Relaxed structures from a DFT study of I on Ge's site in GeSi3 (P-4m2)

They can include metastable forms and reference structures, such as a clean host or a free molecule. Learned potentials proposed many of the starting structures, and made any amorphous part.

A periodic cell (Ge11ISi36, charge +1), relaxed in r2SCAN:
48
Lattice="-3.8855 -7.7711 -5.4926 3.8855 -7.7711 5.4926 -7.7711 3.8855 5.4926" pbc="T T T"
Si -1.921 -9.726 -2.703
Si -5.907 -5.815 -2.692
Si -1.968 -11.669 -1.39
Si -5.845 -7.767 -1.397
Si -1.937 -7.759 -1.422
Si -5.83 -3.867 -1.391
Si -1.97 -3.875 -1.377
Ge -3.873 -7.746 -0.029
Ge -7.757 -3.88 0.022
Ge -3.897 -3.891 0.02
Si -3.87 -9.684 1.359
Si -0.022 -9.712 1.376
Si -7.8 -5.843 1.388
Si -3.902 -5.829 1.397
Si -0.028 -5.836 1.377
Si -3.921 -1.957 1.394
Si -7.799 -1.92 1.382
Si -0.044 -13.232 1.667
Si -0.054 -2.316 1.682
Si -5.821 -9.653 2.655
Si -1.95 -9.719 2.734
Si -5.851 -5.824 2.728
Si -1.956 -5.816 2.737
Si -5.861 -1.948 2.735
Si -2.037 -1.951 2.803
Si -9.683 -1.918 2.784
Si -5.462 -11.657 3.738
Si 1.72 -7.78 3.884
Si -5.843 -7.77 4.057
Si -1.96 -7.771 4.051
Si -5.835 -3.89 4.064
Si -1.971 -3.898 4.102
Si -5.843 -0.008 4.068
I -7.714 -11.659 5.443
Ge -3.902 -7.775 5.459
Ge -0.023 -7.786 5.498
Ge -7.78 -7.744 5.458
Ge -7.76 -3.886 5.482
Ge -3.912 -3.901 5.493
Ge -0.025 -3.875 5.494
Ge -7.781 -0.028 5.466
Ge -3.91 -0.003 5.483
Si -3.907 -5.85 6.858
Si -0.001 -5.829 6.858
Si -3.902 -1.948 6.858
Si -5.836 -5.889 8.188
Si -1.948 -5.894 8.16
Si -5.84 -1.898 8.187

A periodic cell (Ge11ISi36, charge -1), relaxed in r2SCAN:
48
Lattice="-3.8855 -7.7711 -5.4926 3.8855 -7.7711 5.4926 -7.7711 3.8855 5.4926" pbc="T T T"
I -3.801 -7.761 -5.355
Si -1.914 -9.748 -2.695
Si -5.866 -5.799 -2.677
Si -1.904 -5.796 -2.692
Si -1.978 -11.69 -1.41
Si -5.814 -7.763 -1.39
Si -1.915 -7.764 -1.428
Si -5.809 -3.863 -1.372
Si -1.956 -3.857 -1.387
Ge -3.893 -11.654 0.027
Ge -0.043 -11.649 -0.045
Ge -3.84 -7.754 -0.004
Ge -7.749 -3.874 0.016
Ge -3.868 -3.883 0.037
Si -3.852 -9.698 1.397
Si 0.003 -9.73 1.382
Si -7.791 -5.838 1.392
Si -3.869 -5.826 1.415
Si 0.005 -5.835 1.385
Si -7.796 -1.914 1.389
Si -3.891 -1.948 1.42
Si -0.015 -13.312 1.6
Si -0.033 -2.269 1.633
Si -5.816 -9.648 2.67
Si -5.836 -5.823 2.735
Si -5.846 -1.942 2.737
Si -1.913 -9.717 2.759
Si -1.915 -5.83 2.762
Si -1.999 -1.965 2.826
Si 1.007 -7.778 3.374
Si -5.477 -11.643 3.755
Si -5.857 -7.764 4.074
Si -1.897 -7.776 4.086
Si -5.837 -3.882 4.059
Si -1.959 -3.906 4.126
Si -5.842 0.005 4.059
Ge -3.894 -7.775 5.444
Ge 0.027 -7.787 5.537
Ge -7.749 -3.894 5.498
Ge -3.912 -3.902 5.504
Ge -7.786 -0.021 5.46
Ge -3.896 -0.001 5.474
Si -3.913 -5.861 6.863
Si 0.017 -5.831 6.896
Si -3.898 -1.938 6.864
Si -5.836 -5.891 8.185
Si -1.943 -5.87 8.164
Si -5.831 -1.885 8.177

A periodic cell (Ge11ISi36, atomic moments summing to 0.4 μB), relaxed in r2SCAN:
48
Lattice="-3.8855 -7.7711 -5.4926 3.8855 -7.7711 5.4926 -7.7711 3.8855 5.4926" pbc="T T T"
Si -1.918 -9.746 -2.707
Si -5.893 -5.812 -2.695
Si -1.986 -11.697 -1.417
Si -5.835 -7.769 -1.405
Si -1.933 -7.766 -1.438
Si -5.818 -3.866 -1.4
Si -1.966 -3.858 -1.395
Ge -0.043 -11.657 -0.058
Ge -3.862 -7.752 -0.028
Ge -7.75 -3.877 -0.005
Ge -3.886 -3.89 0.013
I -11.444 -3.875 0.154
Si -0.025 -9.735 1.345
Si -3.869 -9.694 1.364
Si -7.801 -5.838 1.373
Si -3.893 -5.83 1.393
Si -0.023 -5.825 1.351
Si -3.914 -1.956 1.392
Si -7.807 -1.923 1.372
Si -0.03 -13.28 1.631
Si -0.045 -2.281 1.649
Si -5.828 -9.662 2.647
Si -1.937 -9.716 2.729
Si -5.851 -5.826 2.719
Si -1.94 -5.827 2.732
Si -5.861 -1.949 2.723
Si -2.026 -1.962 2.8
Si -9.681 -1.911 2.79
Si -5.481 -11.654 3.739
Si 1.494 -7.794 3.704
Si -5.87 -7.775 4.046
Si -5.839 -3.89 4.049
Si -1.959 -7.777 4.058
Si -1.969 -3.907 4.099
Si -5.851 -0.004 4.05
Ge -3.924 -7.781 5.438
Ge -7.792 -0.009 5.45
Ge -0.03 -7.79 5.496
Ge -7.761 -3.892 5.473
Ge -3.914 -3.907 5.484
Ge -0.023 -3.885 5.496
Ge -3.91 -0.002 5.465
Si -3.916 -5.86 6.843
Si -3.907 -1.949 6.844
Si 0.001 -5.836 6.864
Si -5.857 -5.9 8.149
Si -1.953 -5.884 8.15
Si -5.855 -1.903 8.153

A periodic cell (Ge11ISi36, charge +2, atomic moments summing to 0.3 μB), relaxed in r2SCAN:
48
Lattice="-3.8855 -7.7711 -5.4926 3.8855 -7.7711 5.4926 -7.7711 3.8855 5.4926" pbc="T T T"
Si -5.899 -5.826 -2.692
Si -1.96 -11.66 -1.384
Si -5.821 -7.769 -1.382
Si -1.923 -7.761 -1.389
Si -5.819 -3.868 -1.395
Si -1.966 -3.877 -1.383
Ge -3.9 -11.637 0.004
Ge -3.866 -7.753 -0.007
Ge -7.737 -3.883 0.048
Ge -3.891 -3.897 0.021
Si -3.859 -9.692 1.377
Si -0.011 -9.699 1.395
Si -7.769 -5.853 1.396
Si -3.888 -5.832 1.404
Si -0.016 -5.827 1.39
Si -3.909 -1.962 1.398
Si -7.769 -1.913 1.389
Si -0.021 -13.26 1.65
Si -0.023 -2.254 1.642
Si -5.818 -9.656 2.677
Si -1.94 -9.716 2.745
Si -5.83 -5.829 2.738
Si -1.945 -5.818 2.738
Si -5.842 -1.953 2.746
Si -9.664 -5.822 2.792
Si -9.658 -1.936 2.788
Si -2.018 -1.937 2.795
Si -5.485 -11.662 3.804
Si 1.707 -7.774 3.881
Si -5.813 -7.767 4.071
Si -1.939 -7.767 4.055
Si -5.823 -3.894 4.069
Si -1.945 -3.899 4.092
Si -5.815 -0.018 4.08
I -7.72 -11.65 5.456
Ge -3.874 -7.771 5.467
Ge -0.021 -7.783 5.518
Ge -7.761 -7.725 5.455
Ge -7.74 -3.877 5.493
Ge -3.892 -3.889 5.477
Ge -7.768 -0.024 5.456
Ge -3.888 -0.005 5.491
Si -3.886 -5.834 6.85
Si 0.008 -5.816 6.862
Si -3.886 -1.954 6.86
Si -5.815 -5.886 8.189
Si -1.943 -5.898 8.176
Si -5.822 -1.885 8.191

A periodic cell (Ge11ISi36, charge +3), relaxed in r2SCAN:
48
Lattice="-3.8855 -7.7711 -5.4926 3.8855 -7.7711 5.4926 -7.7711 3.8855 5.4926" pbc="T T T"
Si -5.874 -5.807 -2.691
Si -1.962 -11.651 -1.375
Si -1.945 -7.752 -1.364
Si -5.808 -7.746 -1.366
Si -1.961 -3.854 -1.377
Si -5.806 -3.834 -1.389
Ge -3.899 -11.625 0.01
Ge -7.759 -7.746 0.014
Ge -3.878 -7.739 0.027
Ge -3.886 -3.877 0.029
Ge -7.719 -3.857 0.064
Si -3.855 -9.691 1.391
Si -0.01 -9.673 1.398
Si -7.751 -5.824 1.408
Si -3.884 -5.81 1.416
Si -0.022 -5.82 1.394
Si -7.751 -1.886 1.402
Si -3.896 -1.939 1.407
Si 0.007 -13.289 1.628
Si -0.003 -2.209 1.636
Si -5.821 -9.632 2.702
Si -1.946 -5.802 2.749
Si -1.938 -9.684 2.754
Si -9.649 -5.801 2.802
Si -5.82 -5.803 2.757
Si -9.647 -1.932 2.796
Si -5.829 -1.92 2.76
Si -2.001 -1.909 2.801
Si -5.514 -11.628 3.875
Si 1.666 -7.744 3.878
Si -5.803 -7.739 4.093
Si -1.955 -7.741 4.076
Si -5.826 -3.865 4.078
Si -1.939 -3.883 4.098
Si -5.796 0.015 4.097
Ge -0.044 -7.76 5.532
Ge -7.759 -7.712 5.464
Ge -3.877 -7.739 5.497
Ge -7.751 -3.861 5.488
Ge -3.893 -3.861 5.474
Ge -7.759 -0.014 5.464
Si -3.869 -5.79 6.862
Si 0.02 -5.795 6.87
Si -3.876 -1.934 6.863
Si -5.812 -5.857 8.194
Si -1.932 -5.857 8.202
Si -5.823 -1.867 8.186
I -3.877 -3.877 10.956

A periodic cell (Ge11ISi36, atomic moments summing to 0.3 μB), relaxed in r2SCAN:
48
Lattice="-3.8855 -7.7711 -5.4926 3.8855 -7.7711 5.4926 -7.7711 3.8855 5.4926" pbc="T T T"
I -3.914 -7.763 -5.394
Si -5.859 -5.805 -2.688
Si -1.963 -11.689 -1.409
Si -5.806 -7.766 -1.393
Si -1.926 -7.768 -1.409
Si -5.812 -3.861 -1.377
Si -1.948 -3.857 -1.387
Ge -3.887 -11.654 0.012
Ge -3.853 -7.754 0.003
Ge -7.753 -3.881 0.028
Ge -3.87 -3.88 0.03
Si -3.848 -9.703 1.387
Si 0.003 -9.716 1.391
Si -7.774 -5.847 1.391
Si -3.869 -5.825 1.413
Si 0.001 -5.844 1.394
Si -7.782 -1.915 1.389
Si -3.889 -1.942 1.416
Si 0.003 -13.339 1.585
Si -0.016 -2.228 1.6
Si -5.813 -9.659 2.677
Si -5.829 -5.828 2.738
Si -5.838 -1.94 2.738
Si -1.919 -9.712 2.758
Si -9.674 -5.853 2.792
Si -1.923 -5.833 2.763
Si -1.991 -1.961 2.812
Si -9.663 -1.921 2.803
Si 1.038 -7.773 3.408
Si -5.541 -11.649 3.823
Si -5.842 -7.77 4.077
Si -1.927 -7.775 4.089
Si -5.842 -3.882 4.059
Si -1.957 -3.908 4.121
Si -5.826 0.003 4.066
Ge -7.798 -7.755 5.449
Ge -3.899 -7.774 5.458
Ge -0.011 -7.782 5.533
Ge -7.753 -3.892 5.493
Ge -3.914 -3.899 5.494
Ge -7.773 -0.029 5.458
Ge -3.883 -0.003 5.473
Si -3.903 -5.853 6.865
Si 0.022 -5.828 6.886
Si -3.89 -1.94 6.861
Si -5.83 -5.89 8.183
Si -1.937 -5.871 8.172
Si -5.826 -1.88 8.171

A periodic cell (Ge11ISi36, charge -1), relaxed in r2SCAN:
48
Lattice="-3.8855 -7.7711 -5.4926 3.8855 -7.7711 5.4926 -7.7711 3.8855 5.4926" pbc="T T T"
I -3.799 -7.76 -5.348
Si -1.902 -9.745 -2.686
Si -5.859 -5.8 -2.666
Si -1.971 -11.688 -1.399
Si -5.799 -7.761 -1.378
Si -1.905 -7.761 -1.419
Si -5.797 -3.863 -1.359
Si -1.94 -3.858 -1.375
Ge -3.885 -11.653 0.041
Ge -0.039 -11.647 -0.023
Ge -3.825 -7.752 0.007
Ge -7.736 -3.881 0.03
Ge -3.854 -3.882 0.044
Si -3.853 -9.697 1.413
Si 0.008 -9.722 1.404
Si -7.777 -5.839 1.404
Si -3.858 -5.825 1.422
Si 0.012 -5.848 1.407
Si -7.783 -1.918 1.395
Si -3.88 -1.945 1.424
Si -0.007 -13.347 1.593
Si -0.021 -2.237 1.626
Si -5.817 -9.635 2.684
Si -5.825 -5.821 2.749
Si -5.835 -1.941 2.746
Si -1.913 -9.714 2.775
Si -1.911 -5.833 2.778
Si -1.99 -1.961 2.833
Si -9.663 -1.911 2.805
Si 1.025 -7.78 3.385
Si -5.328 -11.645 3.662
Si -5.855 -7.76 4.091
Si -1.9 -7.777 4.101
Si -5.827 -3.879 4.067
Si -1.947 -3.903 4.135
Si -5.833 -0.001 4.077
Ge -3.892 -7.777 5.456
Ge 0.031 -7.784 5.539
Ge -7.741 -3.897 5.504
Ge -3.902 -3.9 5.511
Ge -7.774 -0.028 5.481
Ge -3.882 0.001 5.482
Si -3.902 -5.862 6.87
Si 0.02 -5.83 6.911
Si -3.889 -1.935 6.87
Si -5.823 -5.893 8.195
Si -1.94 -5.886 8.178
Si -5.818 -1.884 8.188

A periodic cell (Ge23ISi72, charge -1), relaxed in r2SCAN:
96
Lattice="7.7711 0 -10.9852 3.8855 11.6566 -5.4926 7.7711 3.8855 10.9852" pbc="T T T"
Si 9.721 7.754 -12.368
Si 13.581 11.644 -12.404
Si 9.698 11.663 -12.367
Ge 7.78 7.754 -10.989
Ge 11.664 7.763 -10.973
Ge 7.758 11.654 -10.962
Ge 11.654 11.658 -10.98
Si 7.773 5.837 -9.562
Si 11.661 5.828 -9.569
Si 7.787 9.7 -9.595
Si 11.663 9.716 -9.577
Si 15.561 13.593 -9.579
Si 7.754 2.238 -9.36
Si 9.716 9.714 -8.251
Si 9.748 1.966 -8.188
Si 5.834 5.819 -8.243
Si 9.719 5.829 -8.233
Si 13.614 9.712 -8.247
Si 13.628 13.601 -8.231
Si 6.197 11.684 -7.222
Si 5.851 3.913 -6.878
Si 9.743 3.912 -6.86
Si 5.836 7.768 -6.895
Si 9.712 7.788 -6.914
Si 13.593 7.78 -6.906
Si 9.751 11.655 -6.899
Si 13.613 11.659 -6.905
Ge 3.906 3.881 -5.496
Ge 7.792 3.886 -5.474
Ge 11.685 3.892 -5.469
Ge 7.78 7.757 -5.494
Ge 11.642 7.773 -5.518
Ge 7.827 11.657 -5.501
Ge 11.687 11.656 -5.493
Ge 15.548 11.651 -5.493
I 4.066 11.641 -5.339
Si 7.789 1.944 -4.069
Si 3.902 1.958 -4.083
Si 3.905 5.81 -4.076
Si 7.795 5.832 -4.066
Si 11.685 5.847 -4.081
Si 7.757 9.713 -4.099
Si 11.659 9.712 -4.105
Si 15.544 9.712 -4.089
Si 11.65 13.604 -4.091
Si 15.531 13.584 -4.07
Si 3.841 9.387 -3.839
Si 1.956 5.838 -2.76
Si 13.628 5.884 -2.774
Si 9.714 9.71 -2.762
Si 13.595 9.714 -2.755
Si 9.709 13.589 -2.754
Si 5.837 1.94 -2.739
Si 5.842 5.814 -2.738
Si 9.75 5.812 -2.737
Si 5.853 9.668 -2.703
Si 13.586 13.593 -2.742
Si 17.417 13.574 -2.679
Si 12.727 3.891 -2.026
Si 1.936 3.909 -1.41
Si 5.818 3.883 -1.394
Si 9.745 3.881 -1.381
Si 5.846 7.739 -1.371
Si 9.71 7.769 -1.416
Si 13.588 7.785 -1.404
Si 9.697 11.651 -1.415
Si 13.598 11.653 -1.409
Ge 3.871 3.892 -0.006
Ge 7.767 3.878 -0.014
Ge 7.79 7.751 0.018
Ge 11.648 7.781 -0.004
Ge 15.531 7.815 -0.023
Ge 7.748 11.655 -0.023
Ge 11.65 11.652 -0.014
Ge 11.647 3.882 0.071
Si 3.875 1.95 1.397
Si 7.777 5.814 1.411
Si 11.651 5.851 1.417
Si 7.774 9.719 1.391
Si 11.657 9.725 1.406
Si 11.662 13.598 1.39
Si 5.839 5.828 2.748
Si 9.714 9.711 2.739
Si 9.733 13.539 2.717
Si 13.619 13.551 2.687
Si 9.713 5.825 2.756
Si 13.55 5.849 2.796
Si 5.822 3.885 4.077
Si 9.721 3.885 4.091
Si 9.723 7.776 4.085
Si 9.714 11.646 4.091
Ge 7.768 3.883 5.48
Ge 7.771 7.777 5.474
Ge 11.655 11.593 5.471
Si 7.774 5.842 6.873
Si 9.725 5.901 8.175

A periodic cell (Ge23ISi72, charge +3), relaxed in r2SCAN:
96
Lattice="7.7711 0 -10.9852 3.8855 11.6566 -5.4926 7.7711 3.8855 10.9852" pbc="T T T"
Si 9.713 7.743 -12.363
Si 9.721 11.656 -12.361
Si 13.585 11.658 -12.355
Ge 11.653 7.775 -10.971
Ge 11.652 11.655 -10.96
Si 11.66 5.832 -9.578
Si 7.772 5.854 -9.561
Si 7.798 9.715 -9.594
Si 11.659 9.71 -9.572
Si 15.506 13.598 -9.601
Si 7.771 2.243 -9.369
Si 9.772 1.949 -8.188
Si 9.723 5.837 -8.238
Si 9.72 9.709 -8.232
Si 13.597 9.712 -8.232
Si 13.59 13.595 -8.231
Si 6.132 11.661 -7.108
Si 5.831 3.91 -6.875
Si 9.71 3.917 -6.873
Si 5.85 7.763 -6.888
Si 9.716 7.771 -6.893
Si 13.599 7.769 -6.899
Si 9.746 11.656 -6.908
Si 13.591 11.653 -6.899
Ge 7.77 3.884 -5.478
Ge 11.667 3.888 -5.494
Ge 7.782 7.756 -5.489
Ge 11.661 7.783 -5.502
Ge 15.521 11.64 -5.49
Ge 7.832 11.657 -5.45
Ge 11.667 11.655 -5.48
Si 3.915 1.943 -4.109
Si 7.768 1.945 -4.082
Si 3.887 5.805 -4.068
Si 7.771 5.824 -4.083
Si 11.62 5.836 -4.111
Si 7.783 9.689 -4.093
Si 11.648 9.71 -4.091
Si 15.533 9.703 -4.087
Si 11.652 13.598 -4.093
Si 15.519 13.573 -4.094
Si 3.883 9.411 -3.869
Si 13.589 5.889 -2.795
Si 13.59 9.723 -2.753
Si 17.473 9.714 -2.752
Si 5.832 1.949 -2.738
Si 5.834 5.828 -2.742
Si 9.706 5.834 -2.738
Si 5.886 9.709 -2.694
Si 9.716 9.716 -2.741
Si 9.719 13.6 -2.742
Si 13.585 13.6 -2.744
Si 17.419 13.592 -2.699
Si 13.287 3.887 -1.619
Si 1.966 3.898 -1.394
Si 5.831 3.889 -1.403
Si 9.677 3.886 -1.414
Si 5.827 7.745 -1.372
Si 9.704 7.775 -1.404
Si 13.566 7.79 -1.401
Si 9.708 11.659 -1.409
Si 13.586 11.658 -1.407
Ge 3.899 3.901 0.003
Ge 7.756 3.887 0.013
Ge 11.589 3.887 0.044
I 15.535 3.882 -0.006
Ge 7.78 7.774 0.012
Ge 11.636 7.788 0.002
Ge 15.535 7.832 -0.043
Ge 7.778 11.646 -0.001
Ge 11.647 11.65 -0.006
Ge 15.522 11.658 -0.007
Si 3.899 1.967 1.399
Si 7.761 5.829 1.402
Si 11.633 5.855 1.4
Si 7.759 9.713 1.407
Si 11.646 9.721 1.407
Si 11.651 13.607 1.37
Si 5.827 5.831 2.748
Si 9.697 5.83 2.748
Si 9.704 9.71 2.741
Si 13.587 9.717 2.742
Si 9.705 13.54 2.699
Si 13.595 13.547 2.7
Si 13.538 5.832 2.789
Si 5.824 3.889 4.08
Si 9.711 3.887 4.079
Si 9.703 7.772 4.084
Si 9.681 11.641 4.096
Ge 7.767 3.888 5.472
Ge 11.642 3.884 5.486
Ge 7.766 7.778 5.486
Ge 11.64 7.775 5.483
Ge 11.65 11.601 5.452
Si 7.766 5.822 6.865
Si 9.716 5.888 8.189

A periodic cell (Ge23ISi72, charge +1), relaxed in r2SCAN:
96
Lattice="7.7711 0 -10.9852 3.8855 11.6566 -5.4926 7.7711 3.8855 10.9852" pbc="T T T"
Si 9.711 7.754 -12.371
Si 9.707 11.659 -12.37
Si 13.589 11.653 -12.372
Ge 11.655 7.776 -10.973
Ge 11.649 11.659 -10.972
Si 7.772 5.845 -9.566
Si 11.659 5.831 -9.576
Si 7.784 9.704 -9.596
Si 11.656 9.716 -9.573
Si 15.52 13.593 -9.593
Si 7.767 2.295 -9.32
Si 9.764 1.955 -8.185
Si 9.718 5.829 -8.233
Si 9.71 9.716 -8.236
Si 13.6 9.719 -8.233
Si 13.596 13.597 -8.229
Si 6.19 11.665 -7.168
Si 5.825 3.905 -6.88
Si 9.727 3.907 -6.866
Si 5.839 7.766 -6.891
Si 9.71 7.776 -6.899
Si 13.594 7.776 -6.898
Si 9.747 11.656 -6.893
Si 13.605 11.657 -6.89
Ge 3.88 0.001 -5.478
Ge 3.885 3.89 -5.489
Ge 7.772 3.883 -5.485
Ge 11.673 3.896 -5.474
Ge 7.776 7.762 -5.487
Ge 11.65 7.783 -5.504
Ge 7.829 11.66 -5.462
Ge 11.677 11.66 -5.479
Ge 15.542 11.652 -5.487
Si 7.767 1.944 -4.079
Si 3.903 1.951 -4.099
Si 3.885 5.811 -4.073
Si 7.773 5.822 -4.082
Si 11.64 5.847 -4.096
Si 7.774 9.702 -4.088
Si 11.654 9.713 -4.09
Si 15.537 9.707 -4.088
Si 11.652 13.602 -4.084
Si 15.524 13.589 -4.084
Si 3.877 9.352 -3.818
Si 13.594 5.887 -2.783
Si 5.827 1.945 -2.734
Si 5.832 5.836 -2.74
Si 9.713 5.837 -2.736
Si 5.875 9.697 -2.692
Si 9.714 9.713 -2.743
Si 13.594 9.727 -2.749
Si 17.479 9.722 -2.75
Si 13.587 13.603 -2.736
Si 17.426 13.59 -2.696
Si 13.292 3.89 -1.627
Si 1.949 3.902 -1.4
Si 5.824 3.892 -1.402
Si 9.685 3.888 -1.405
Si 5.841 7.754 -1.366
Si 9.71 7.776 -1.395
Si 13.585 7.793 -1.401
Si 9.702 11.655 -1.407
Si 13.598 11.661 -1.4
Ge 3.887 3.895 0.002
Ge 7.753 3.885 0.011
Ge 11.601 3.889 0.032
Ge 7.785 7.762 0.028
Ge 11.65 7.781 0.004
Ge 15.537 7.829 -0.028
Ge 7.766 11.648 -0.001
Ge 15.54 11.649 -0.001
Ge 11.649 11.653 -0.011
Si 3.89 1.957 1.406
Si 7.769 5.819 1.416
Si 11.635 5.844 1.409
Si 7.768 9.713 1.409
Si 11.654 9.723 1.404
Si 11.654 13.597 1.382
Si 9.712 9.711 2.744
Si 13.596 9.713 2.745
Si 13.604 13.549 2.7
Si 9.705 13.551 2.704
Si 5.828 1.944 2.753
Si 5.828 5.83 2.754
Si 9.703 5.83 2.762
Si 13.541 5.839 2.792
Si 5.826 3.888 4.09
Si 9.72 3.887 4.097
Si 9.716 7.777 4.093
Si 9.703 11.647 4.091
Ge 7.769 3.888 5.487
Ge 7.768 7.779 5.481
Ge 11.655 11.599 5.465
I 11.654 15.537 5.485
Si 7.771 5.836 6.877
Si 9.722 5.89 8.193

A periodic cell (Ge23ISi72, charge -1), relaxed in r2SCAN:
96
Lattice="7.7711 0 -10.9852 3.8855 11.6566 -5.4926 7.7711 3.8855 10.9852" pbc="T T T"
Si 9.716 7.745 -12.367
Si 13.58 11.641 -12.4
Si 9.709 11.659 -12.362
Ge 11.664 7.766 -10.974
Ge 11.658 11.66 -10.971
Si 7.78 5.847 -9.569
Si 11.662 5.827 -9.571
Si 7.787 9.704 -9.598
Si 11.662 9.711 -9.577
Si 15.56 13.591 -9.583
Si 7.754 2.224 -9.369
Si 9.751 1.96 -8.194
Si 5.835 5.823 -8.242
Si 9.72 5.833 -8.231
Si 9.715 9.72 -8.247
Si 13.611 9.715 -8.242
Si 6.197 11.664 -7.203
Si 5.844 3.91 -6.872
Si 9.739 3.905 -6.87
Si 5.844 7.759 -6.895
Si 9.71 7.785 -6.916
Si 13.591 7.778 -6.901
Si 9.748 11.658 -6.904
Si 13.614 11.659 -6.906
Ge 3.877 0.005 -5.478
Ge 3.894 3.892 -5.506
Ge 7.791 3.888 -5.474
Ge 11.682 3.894 -5.47
Ge 7.783 7.761 -5.492
Ge 11.637 7.772 -5.514
Ge 15.549 11.649 -5.494
Ge 7.827 11.655 -5.49
Ge 11.684 11.659 -5.494
I 3.999 11.649 -5.374
Si 7.792 1.943 -4.068
Si 3.913 1.959 -4.104
Si 3.898 5.809 -4.079
Si 7.793 5.828 -4.07
Si 11.68 5.841 -4.081
Si 7.768 9.706 -4.095
Si 11.654 9.709 -4.108
Si 15.541 9.708 -4.089
Si 11.652 13.603 -4.098
Si 15.535 13.578 -4.073
Si 3.856 9.398 -3.86
Si 1.948 5.834 -2.75
Si 13.623 5.889 -2.772
Si 9.716 9.713 -2.754
Si 13.593 9.718 -2.754
Si 5.839 1.947 -2.742
Si 9.745 1.953 -2.735
Si 5.841 5.822 -2.74
Si 9.742 5.822 -2.734
Si 5.858 9.682 -2.708
Si 9.718 13.593 -2.748
Si 13.587 13.598 -2.742
Si 17.431 13.58 -2.683
Si 12.757 3.888 -2.002
Si 1.946 3.898 -1.404
Si 5.816 3.883 -1.4
Si 9.737 3.886 -1.384
Si 5.844 7.746 -1.377
Si 9.708 7.769 -1.412
Si 13.595 7.787 -1.4
Si 9.701 11.647 -1.413
Si 13.595 11.652 -1.409
Ge 3.88 3.891 0.001
Ge 7.758 3.884 -0.013
Ge 7.788 7.758 0.019
Ge 11.65 7.776 -0.002
Ge 15.537 7.826 -0.019
Ge 15.542 11.648 -0.007
Ge 7.751 11.654 -0.025
Ge 11.652 11.651 -0.011
Ge 11.637 3.886 0.075
Si 3.885 1.943 1.4
Si 7.77 5.81 1.407
Si 11.65 5.846 1.421
Si 7.771 9.717 1.387
Si 11.658 9.715 1.403
Si 11.665 13.592 1.388
Si 9.711 9.711 2.738
Si 9.732 13.544 2.716
Si 13.619 13.547 2.696
Si 5.837 5.832 2.752
Si 9.706 5.826 2.754
Si 13.55 5.85 2.806
Si 5.825 3.883 4.08
Si 9.72 3.884 4.088
Si 9.713 7.774 4.082
Si 9.716 11.642 4.087
Ge 7.772 3.883 5.483
Ge 7.77 7.776 5.481
Ge 11.659 11.599 5.468
Si 7.782 5.832 6.879
Si 9.739 5.888 8.18

A periodic cell (Ge23ISi72, atomic moments summing to 0.4 μB), relaxed in r2SCAN:
96
Lattice="7.7711 0 -10.9852 3.8855 11.6566 -5.4926 7.7711 3.8855 10.9852" pbc="T T T"
Si 9.711 7.75 -12.371
Si 13.586 11.647 -12.392
Si 9.705 11.66 -12.365
Ge 7.773 7.76 -10.988
Ge 11.662 7.768 -10.98
Ge 7.763 11.656 -10.969
Ge 11.655 11.655 -10.975
Si 7.777 5.843 -9.568
Si 11.656 5.828 -9.577
Si 7.782 9.701 -9.597
Si 11.656 9.708 -9.578
Si 15.535 13.582 -9.597
Si 7.759 2.28 -9.327
Si 9.76 1.975 -8.176
Si 5.833 5.825 -8.241
Si 9.72 5.829 -8.23
Si 9.711 9.719 -8.243
Si 13.603 9.717 -8.242
Si 13.607 13.601 -8.234
Si 6.201 11.666 -7.197
Si 5.83 3.906 -6.879
Si 9.746 3.914 -6.853
Si 5.843 7.765 -6.895
Si 9.712 7.782 -6.908
Si 13.596 7.777 -6.904
Si 9.769 11.656 -6.9
Si 13.62 11.657 -6.899
Ge 3.892 3.888 -5.493
Ge 7.781 3.886 -5.486
Ge 11.685 3.899 -5.461
Ge 7.781 7.764 -5.49
Ge 11.648 7.784 -5.512
Ge 7.849 11.656 -5.493
Ge 11.695 11.66 -5.486
Ge 15.553 11.651 -5.493
I 4.17 11.641 -5.262
Si 7.774 1.945 -4.083
Si 3.905 1.951 -4.1
Si 3.89 5.813 -4.08
Si 7.776 5.824 -4.081
Si 11.658 5.858 -4.096
Si 7.761 9.709 -4.094
Si 11.657 9.714 -4.095
Si 15.542 9.708 -4.091
Si 11.657 13.6 -4.086
Si 15.532 13.59 -4.091
Si 3.865 9.35 -3.814
Si 13.596 5.871 -2.779
Si 9.71 9.712 -2.754
Si 13.599 9.717 -2.75
Si 5.833 1.943 -2.74
Si 5.834 5.825 -2.738
Si 9.723 5.829 -2.742
Si 5.869 9.667 -2.68
Si 13.596 13.6 -2.741
Si 17.421 13.585 -2.687
Si 13.323 3.89 -1.621
Si 1.947 3.9 -1.405
Si 5.822 3.883 -1.401
Si 9.696 3.887 -1.396
Si 5.858 7.735 -1.357
Si 9.711 7.771 -1.405
Si 13.59 7.781 -1.405
Si 9.703 11.652 -1.414
Si 13.599 11.654 -1.405
Ge 3.883 3.888 0.002
Ge 7.755 3.884 0.006
Ge 11.624 3.886 0.018
Ge 7.797 7.75 0.032
Ge 11.652 7.778 -0.003
Ge 15.537 7.825 -0.027
Ge 7.758 11.644 -0.016
Ge 11.651 11.65 -0.013
Si 3.882 1.943 1.401
Si 7.781 5.812 1.423
Si 11.645 5.838 1.4
Si 7.773 9.71 1.402
Si 11.66 9.717 1.403
Si 11.652 13.594 1.384
Si 5.827 1.942 2.746
Si 5.83 5.829 2.748
Si 9.716 9.715 2.741
Si 13.608 13.548 2.694
Si 9.704 13.565 2.709
Si 9.719 5.826 2.761
Si 13.539 5.843 2.797
Si 5.83 3.887 4.088
Si 9.723 3.884 4.093
Si 9.72 7.778 4.088
Si 9.713 11.653 4.085
Ge 7.775 3.884 5.486
Ge 7.771 7.777 5.479
Ge 11.659 11.602 5.463
Si 7.769 5.835 6.876
Si 9.726 5.889 8.183
Si 9.715 9.721 8.235
